Relaxed surfaces of Fe7Co (Im-3m)

Miller indices refer to the conventional cell with roughly a = 5.7 Å. A slab's termination, or an adsorbate's site, needn't be the most stable one. Unless it was free, the lattice is the bulk crystal's, which may come from another functional.

A (100) slab with C added as an adsorbate (1 C, 6 Co and 42 Fe atoms, net moment 122 μB), relaxed in RPBE with the first 24 atoms held:
49
Lattice="5.7526 5.7526 0 -5.7526 5.7526 0 0 0 21.3308" pbc="T T F"
Fe -2.876 2.876 5.819
Fe 0 2.876 5.797
Fe 2.876 2.876 5.819
Fe -2.876 5.753 5.797
Fe 2.876 5.753 5.797
Fe 0 8.629 5.797
Co 0 0 5.936
Co 0 5.753 5.936
Fe -1.442 1.442 7.222
Fe 1.442 1.442 7.222
Fe -4.311 4.311 7.222
Fe -1.442 4.311 7.222
Fe 1.442 4.311 7.222
Fe 4.311 4.311 7.222
Fe -1.442 7.194 7.222
Fe 1.442 7.194 7.222
Fe 0 0 8.696
Co -2.876 2.876 8.696
Fe 0 2.876 8.696
Co 2.876 2.876 8.696
Fe -2.876 5.753 8.696
Fe 0 5.753 8.696
Fe 2.876 5.753 8.696
Fe 0 8.629 8.696
Fe -1.438 1.442 10.138
Fe 1.438 1.442 10.138
Fe -4.295 4.323 10.12
Fe -1.438 4.311 10.138
Fe 1.438 4.311 10.138
Fe 4.295 4.323 10.12
Fe -1.458 7.182 10.12
Fe 1.458 7.182 10.12
Fe 0 8.629 11.45
Fe -2.865 2.876 11.634
Fe 0 2.876 11.621
Fe 2.865 2.876 11.634
Fe -2.876 5.753 11.617
Co 0 5.758 11.602
Fe 2.876 5.753 11.617
Co 0 11.5 11.602
Fe -1.45 4.375 12.989
Fe 1.45 4.375 12.989
Fe -4.303 7.13 12.989
Fe 4.303 7.13 12.989
Fe -1.358 7.275 13.022
Fe 1.358 7.275 13.022
Fe -1.358 9.983 13.022
Fe 1.358 9.983 13.022
C 0 8.629 13.429

A (100) slab with C added as an adsorbate (1 C, 6 Co and 42 Fe atoms, net moment 122 μB), relaxed in RPBE with the first 24 atoms held:
49
Lattice="5.7526 5.7526 0 -5.7526 5.7526 0 0 0 21.3308" pbc="T T F"
Fe -1.429 1.429 5.834
Fe 1.429 1.429 5.834
Fe -4.323 4.323 5.834
Fe -1.429 4.323 5.834
Fe 1.429 4.323 5.834
Fe 4.323 4.323 5.834
Fe -1.429 7.182 5.834
Fe 1.429 7.182 5.834
Co 0 0 7.215
Fe -2.876 2.876 7.199
Fe 0 2.876 7.222
Fe 2.876 2.876 7.199
Fe -2.876 5.753 7.222
Co 0 5.753 7.215
Fe 2.876 5.753 7.222
Fe 0 8.629 7.222
Fe -1.438 1.438 8.696
Fe 1.438 1.438 8.696
Fe -4.314 4.314 8.696
Fe -1.438 4.314 8.696
Fe 1.438 4.314 8.696
Fe 4.314 4.314 8.696
Fe -1.438 7.191 8.696
Fe 1.438 7.191 8.696
Fe -0.013 2.893 10.127
Co 2.89 2.89 10.113
Fe -2.859 5.74 10.127
Fe 5.737 5.737 10.111
Fe 0.001 5.754 10.124
Fe 2.871 5.754 10.15
Fe 0.002 8.624 10.15
Co 2.873 8.625 10.127
Fe 1.438 1.438 11.438
Fe -1.435 4.317 11.623
Fe 1.436 4.325 11.618
Fe 4.304 4.304 11.61
Fe -1.427 7.188 11.618
Fe 1.434 7.186 11.632
Fe 4.306 7.194 11.592
Fe 1.441 10.058 11.592
Co -0.024 5.729 12.92
Co 0.064 0.064 12.964
Fe 0.067 2.777 13.033
Fe 2.774 2.774 13.023
Fe -2.853 2.899 12.999
Fe 2.978 5.715 13.034
Fe -2.976 5.82 13.033
Fe -0.037 8.73 13.034
C 1.409 1.409 13.411

A (100) slab with C added as an adsorbate (1 C, 6 Co and 42 Fe atoms, net moment 122.4 μB), relaxed in RPBE with the first 24 atoms held:
49
Lattice="5.7526 5.7526 0 -5.7526 5.7526 0 0 0 21.3308" pbc="T T F"
Fe -2.876 2.876 5.819
Fe 0 2.876 5.797
Fe 2.876 2.876 5.819
Fe -2.876 5.753 5.797
Fe 2.876 5.753 5.797
Fe 0 8.629 5.797
Co 0 0 5.936
Co 0 5.753 5.936
Fe -1.442 1.442 7.222
Fe 1.442 1.442 7.222
Fe -4.311 4.311 7.222
Fe -1.442 4.311 7.222
Fe 1.442 4.311 7.222
Fe 4.311 4.311 7.222
Fe -1.442 7.194 7.222
Fe 1.442 7.194 7.222
Fe 0 0 8.696
Co -2.876 2.876 8.696
Fe 0 2.876 8.696
Co 2.876 2.876 8.696
Fe -2.876 5.753 8.696
Fe 0 5.753 8.696
Fe 2.876 5.753 8.696
Fe 0 8.629 8.696
Fe -1.456 1.456 10.122
Fe 1.456 1.456 10.122
Fe -4.297 4.297 10.122
Fe -1.44 4.312 10.142
Fe 1.44 4.312 10.142
Fe 4.297 4.297 10.122
Fe -1.44 7.193 10.142
Fe 1.44 7.193 10.142
Co 0 0 11.438
Fe -2.876 2.876 11.647
Fe 0 2.872 11.611
Fe 2.876 2.876 11.647
Fe -2.88 5.753 11.611
Co 0 5.753 11.625
Fe 2.88 5.753 11.611
Fe 0 8.633 11.611
Fe -1.353 1.353 13.035
Fe 1.353 1.353 13.035
Fe -1.461 4.292 12.99
Fe 1.461 4.292 12.99
Fe -4.4 4.4 13.035
Fe 4.4 4.399 13.035
Fe -1.461 7.214 12.99
Fe 1.461 7.214 12.99
C 0 0 13.437

A (100) slab with O added as an adsorbate (6 Co, 42 Fe and 1 O atoms, net moment 124.5 μB), relaxed in RPBE with the first 24 atoms held:
49
Lattice="5.7526 5.7526 0 -5.7526 5.7526 0 0 0 21.3308" pbc="T T F"
Fe -2.876 2.876 5.819
Fe 0 2.876 5.797
Fe 2.876 2.876 5.819
Fe -2.876 5.753 5.797
Fe 2.876 5.753 5.797
Fe 0 8.629 5.797
Co 0 0 5.936
Co 0 5.753 5.936
Fe -1.442 1.442 7.222
Fe 1.442 1.442 7.222
Fe -4.311 4.311 7.222
Fe -1.442 4.311 7.222
Fe 1.442 4.311 7.222
Fe 4.311 4.311 7.222
Fe -1.442 7.194 7.222
Fe 1.442 7.194 7.222
Fe 0 0 8.696
Co -2.876 2.876 8.696
Fe 0 2.876 8.696
Co 2.876 2.876 8.696
Fe -2.876 5.753 8.696
Fe 0 5.753 8.696
Fe 2.876 5.753 8.696
Fe 0 8.629 8.696
Fe -1.451 1.451 10.13
Fe 1.451 1.451 10.13
Fe -4.301 4.302 10.131
Fe -1.442 4.311 10.143
Fe 1.441 4.311 10.143
Fe 4.301 4.302 10.131
Fe -1.442 7.194 10.142
Fe 1.441 7.194 10.143
Co 0 0 11.495
Fe 0 2.874 11.607
Fe -2.878 5.754 11.606
Co 0 5.753 11.624
Fe 2.879 5.754 11.607
Fe 0 8.631 11.606
Fe -2.875 2.874 11.651
Fe -2.877 8.627 11.651
Fe -1.399 1.398 13.044
Fe -1.461 4.295 12.992
Fe 1.46 4.294 12.991
Fe -4.351 4.35 13.039
Fe -4.353 7.151 13.043
Fe -1.459 7.213 12.994
Fe 1.458 7.214 12.993
Fe -1.401 10.103 13.04
O 0.001 11.5 13.674

A (100) slab with O added as an adsorbate (6 Co, 42 Fe and 1 O atoms, net moment 124.7 μB), relaxed in RPBE with the first 24 atoms held:
49
Lattice="5.7526 5.7526 0 -5.7526 5.7526 0 0 0 21.3308" pbc="T T F"
Fe -2.876 2.876 5.819
Fe 0 2.876 5.797
Fe 2.876 2.876 5.819
Fe -2.876 5.753 5.797
Fe 2.876 5.753 5.797
Fe 0 8.629 5.797
Co 0 0 5.936
Co 0 5.753 5.936
Fe -1.442 1.442 7.222
Fe 1.442 1.442 7.222
Fe -4.311 4.311 7.222
Fe -1.442 4.311 7.222
Fe 1.442 4.311 7.222
Fe 4.311 4.311 7.222
Fe -1.442 7.194 7.222
Fe 1.442 7.194 7.222
Fe 0 0 8.696
Co -2.876 2.876 8.696
Fe 0 2.876 8.696
Co 2.876 2.876 8.696
Fe -2.876 5.753 8.696
Fe 0 5.753 8.696
Fe 2.876 5.753 8.696
Fe 0 8.629 8.696
Fe -1.456 4.322 10.13
Fe 1.456 4.322 10.13
Fe -4.297 7.183 10.13
Fe -1.438 7.193 10.143
Fe 1.438 7.193 10.143
Fe 4.297 7.183 10.13
Fe -1.438 10.065 10.143
Fe 1.438 10.065 10.143
Fe 0 2.876 11.498
Co 0 0.007 11.609
Co 0 5.745 11.609
Fe -2.876 5.753 11.629
Fe 2.876 5.753 11.629
Fe -2.867 8.629 11.636
Fe 0 8.629 11.621
Fe 2.867 8.629 11.636
Fe -1.401 1.479 13.045
Fe 1.401 1.479 13.045
Fe -1.401 4.274 13.045
Fe 1.401 4.274 13.045
Fe -4.304 4.375 12.996
Fe 4.304 4.375 12.996
Fe -1.449 7.13 12.996
Fe 1.449 7.13 12.996
O 0 2.876 13.69

A (100) slab (6 Co and 42 Fe atoms, net moment 123.9 μB), relaxed in RPBE with the first 24 atoms held:
48
Lattice="5.7526 5.7526 0 -5.7526 5.7526 0 0 0 21.3308" pbc="T T F"
Fe -2.876 2.876 5.819
Fe 0 2.876 5.797
Fe 2.876 2.876 5.819
Fe -2.876 5.753 5.797
Fe 2.876 5.753 5.797
Fe 0 8.629 5.797
Co 0 0 5.936
Co 0 5.753 5.936
Fe -1.442 1.442 7.222
Fe 1.442 1.442 7.222
Fe -4.311 4.311 7.222
Fe -1.442 4.311 7.222
Fe 1.442 4.311 7.222
Fe 4.311 4.311 7.222
Fe -1.442 7.194 7.222
Fe 1.442 7.194 7.222
Fe 0 0 8.696
Co -2.876 2.876 8.696
Fe 0 2.876 8.696
Co 2.876 2.876 8.696
Fe -2.876 5.753 8.696
Fe 0 5.753 8.696
Fe 2.876 5.753 8.696
Fe 0 8.629 8.696
Fe -1.442 4.312 10.129
Fe 1.442 4.312 10.129
Fe -4.311 7.193 10.129
Fe -1.441 7.196 10.129
Fe 1.441 7.196 10.129
Fe 4.311 7.193 10.129
Fe -1.441 10.062 10.129
Fe 1.441 10.062 10.129
Fe -2.874 2.876 11.624
Fe 0 2.876 11.592
Fe 2.874 2.876 11.624
Fe -2.876 5.753 11.595
Co 0 5.755 11.601
Fe 2.876 5.753 11.595
Fe 0 8.629 11.602
Co 0 11.503 11.601
Fe -1.414 1.445 12.986
Fe 1.414 1.445 12.986
Fe -4.316 4.344 12.978
Fe -1.414 4.307 12.986
Fe 1.414 4.307 12.986
Fe 4.316 4.344 12.978
Fe -1.436 7.162 12.978
Fe 1.436 7.162 12.978
